Relaxed structures: Fm-3m CsH(100) on Fm-3m MgO(100)

4 cells of CsH(100) on 9 of MgO(100), with [01-1] along [011]; the film is strained by −0.6% and −0.6% in the plane and +0.2% along its normal. The learned potential PET-MAD placed the film on the substrate, for up to three pairs of terminations. DFT then relaxed up to 6 Å on each side of the interface, with the rest of the substrate held and the rest of the film rigid, and the same atoms of each slab alone.

The interface (24 Cs, 24 H, 81 Mg and 81 O atoms), relaxed in r2SCAN+rVV10:
210
Lattice="8.8772 0 0 0 8.8772 0 0 0 50.4" pbc="T T F"
Mg 2.956 0 7.335
Mg 5.915 0 7.335
Mg 8.875 0 7.335
O 1.477 1.479 7.319
O 4.436 1.479 7.319
O 7.396 1.479 7.319
Mg 2.956 2.959 7.335
Mg 5.915 2.959 7.335
Mg 8.875 2.959 7.335
O 1.477 4.438 7.319
O 4.436 4.438 7.319
O 7.396 4.438 7.319
Mg 2.956 5.918 7.335
Mg 5.915 5.918 7.335
Mg 8.875 5.918 7.335
O 1.477 7.397 7.319
O 4.436 7.397 7.319
O 7.396 7.397 7.319
O 2.956 -0.001 9.442
O 5.915 -0.001 9.442
O 8.874 -0.001 9.442
Mg 1.477 1.479 9.423
Mg 4.436 1.479 9.423
Mg 7.395 1.479 9.423
O 2.956 2.958 9.442
O 5.915 2.958 9.442
O 8.874 2.958 9.442
Mg 1.477 4.439 9.423
Mg 4.436 4.439 9.423
Mg 7.395 4.439 9.423
O 2.956 5.918 9.442
O 5.915 5.918 9.442
O 8.874 5.918 9.442
Mg 1.477 7.397 9.423
Mg 4.436 7.397 9.423
Mg 7.395 7.397 9.423
Mg 2.957 0 11.518
Mg 5.916 0 11.518
Mg 8.875 0 11.518
O 1.478 1.479 11.535
O 4.437 1.479 11.535
O 7.396 1.479 11.535
Mg 2.957 2.959 11.518
Mg 5.916 2.959 11.518
Mg 8.875 2.959 11.518
O 1.478 4.438 11.535
O 4.437 4.438 11.535
O 7.396 4.438 11.535
Mg 2.957 5.918 11.518
Mg 5.916 5.918 11.518
Mg 8.875 5.918 11.518
O 1.478 7.397 11.535
O 4.437 7.397 11.535
O 7.396 7.397 11.535
O 0 0 13.618
O 2.959 0 13.618
O 5.918 0 13.618
Mg 1.48 1.48 13.618
Mg 4.439 1.48 13.618
Mg 7.398 1.48 13.618
O 0 2.959 13.618
O 2.959 2.959 13.618
O 5.918 2.959 13.618
Mg 1.48 4.439 13.618
Mg 4.439 4.439 13.618
Mg 7.398 4.439 13.618
O 0 5.918 13.618
O 2.959 5.918 13.618
O 5.918 5.918 13.618
Mg 1.48 7.398 13.618
Mg 4.439 7.398 13.618
Mg 7.398 7.398 13.618
Mg 0 0 15.71
Mg 2.959 0 15.71
Mg 5.918 0 15.71
O 1.48 1.48 15.71
O 4.439 1.48 15.71
O 7.398 1.48 15.71
Mg 0 2.959 15.71
Mg 2.959 2.959 15.71
Mg 5.918 2.959 15.71
O 1.48 4.439 15.71
O 4.439 4.439 15.71
O 7.398 4.439 15.71
Mg 0 5.918 15.71
Mg 2.959 5.918 15.71
Mg 5.918 5.918 15.71
O 1.48 7.398 15.71
O 4.439 7.398 15.71
O 7.398 7.398 15.71
O 0 0 17.802
O 2.959 0 17.802
O 5.918 0 17.802
Mg 1.48 1.48 17.802
Mg 4.439 1.48 17.802
Mg 7.398 1.48 17.802
O 0 2.959 17.802
O 2.959 2.959 17.802
O 5.918 2.959 17.802
Mg 1.48 4.439 17.802
Mg 4.439 4.439 17.802
Mg 7.398 4.439 17.802
O 0 5.918 17.802
O 2.959 5.918 17.802
O 5.918 5.918 17.802
Mg 1.48 7.398 17.802
Mg 4.439 7.398 17.802
Mg 7.398 7.398 17.802
O 1.483 1.476 19.903
O 4.435 1.476 19.903
O 7.397 1.474 19.895
Mg 0.008 2.959 19.893
Mg 2.96 2.959 19.901
Mg 5.91 2.959 19.893
O 1.483 4.442 19.903
O 4.435 4.442 19.903
O 7.397 4.445 19.895
Mg 0.009 5.926 19.901
Mg 2.959 5.926 19.91
Mg 5.909 5.926 19.902
O 1.482 7.398 19.91
O 4.436 7.398 19.91
O 7.397 7.398 19.904
Mg 0.009 8.87 19.901
Mg 2.959 8.869 19.91
Mg 5.909 8.87 19.902
Mg 1.498 1.458 22.008
Mg 4.42 1.458 22.01
Mg 7.397 1.472 21.963
O 0.003 2.959 21.959
O 2.959 2.959 21.998
O 5.915 2.959 21.962
Mg 7.397 4.446 21.963
Mg 1.498 4.459 22.007
Mg 4.421 4.459 22.01
O 0.002 5.925 22.002
O 2.959 5.919 22.031
O 5.916 5.925 22.005
Mg 7.397 7.398 21.997
O 0.002 8.87 22.003
O 2.959 8.876 22.03
O 5.916 8.87 22.005
Mg 1.516 7.398 22.065
Mg 4.402 7.398 22.068
Mg 2.957 2.959 24.046
Mg 5.939 2.959 23.976
Mg 8.86 2.959 23.97
Mg 5.93 0.019 24.065
Mg 8.866 0.019 24.058
O 1.449 1.51 24.134
O 4.468 1.51 24.14
O 7.399 1.496 24.076
O 1.449 4.408 24.133
O 4.468 4.408 24.139
O 7.399 4.423 24.076
Mg 5.93 5.898 24.064
Mg 8.866 5.899 24.057
O 1.445 7.397 24.219
O 4.472 7.397 24.224
O 7.399 7.397 24.159
Mg 2.957 0.039 24.392
Mg 2.957 5.879 24.387
H 2.939 0.418 26.593
H 2.938 5.485 26.605
Cs 5.131 2.948 27.165
Cs 0.667 2.958 27.165
Cs 0.602 7.39 27.271
Cs 5.26 7.392 27.291
H 7.358 0.8 27.484
H 7.353 5.104 27.489
H 0.788 2.943 30.343
Cs 2.927 0.693 30.358
Cs 7.367 0.74 30.446
H 5.055 2.941 30.352
Cs 2.923 5.193 30.352
H 0.736 7.382 30.443
Cs 7.361 5.15 30.451
H 5.107 7.382 30.454
H 2.926 0.724 33.562
H 7.365 0.724 33.562
Cs 0.707 2.944 33.562
Cs 5.146 2.944 33.562
H 2.926 5.163 33.562
H 7.365 5.163 33.562
Cs 0.707 7.382 33.562
Cs 5.146 7.382 33.562
Cs 2.926 0.724 36.726
Cs 7.365 0.724 36.726
H 0.707 2.944 36.726
H 5.146 2.944 36.726
Cs 2.926 5.163 36.726
Cs 7.365 5.163 36.726
H 0.707 7.382 36.726
H 5.146 7.382 36.726
H 2.918 0.723 39.91
H 7.357 0.723 39.91
Cs 0.719 2.952 39.897
Cs 5.157 2.952 39.897
H 2.918 5.161 39.91
H 7.357 5.161 39.91
Cs 0.719 7.391 39.897
Cs 5.157 7.391 39.897
H 0.702 2.937 42.99
H 5.141 2.937 42.99
H 0.702 7.376 42.99
H 5.141 7.376 42.99
Cs 2.926 0.722 43.057
Cs 7.365 0.722 43.057
Cs 2.926 5.161 43.057
Cs 7.365 5.161 43.057

The strained slab of Fm-3m CsH(100) alone (24 Cs and 24 H atoms), relaxed in r2SCAN+rVV10:
48
Lattice="8.8772 0 0 0 8.8772 0 0 0 30.24" pbc="T T F"
Cs 0.707 2.943 7.195
Cs 5.118 2.943 7.182
Cs 0.683 7.379 7.2
Cs 5.144 7.382 7.221
H 2.895 0.712 7.294
H 7.335 0.725 7.297
H 2.897 5.164 7.293
H 7.333 5.152 7.295
H 5.125 2.944 10.347
H 0.686 7.382 10.345
Cs 2.924 0.716 10.386
Cs 7.364 0.736 10.392
H 0.704 2.943 10.354
Cs 2.923 5.171 10.387
Cs 7.362 5.151 10.391
H 5.143 7.382 10.354
H 2.928 0.724 13.564
H 7.366 0.724 13.564
Cs 0.709 2.943 13.564
Cs 5.147 2.943 13.564
H 2.928 5.163 13.564
H 7.366 5.163 13.564
Cs 0.709 7.382 13.564
Cs 5.147 7.382 13.564
Cs 2.928 0.724 16.728
Cs 7.366 0.724 16.728
H 0.709 2.943 16.728
H 5.147 2.943 16.728
Cs 2.928 5.163 16.728
Cs 7.366 5.163 16.728
H 0.709 7.382 16.728
H 5.147 7.382 16.728
H 2.92 0.722 19.911
H 7.359 0.722 19.911
Cs 0.72 2.952 19.898
Cs 5.159 2.952 19.898
H 2.92 5.161 19.911
H 7.359 5.161 19.911
Cs 0.72 7.391 19.898
Cs 5.159 7.391 19.898
H 0.704 2.937 22.992
H 5.142 2.937 22.992
H 0.704 7.376 22.992
H 5.142 7.376 22.992
Cs 2.928 0.722 23.058
Cs 7.366 0.722 23.058
Cs 2.928 5.16 23.058
Cs 7.366 5.16 23.058
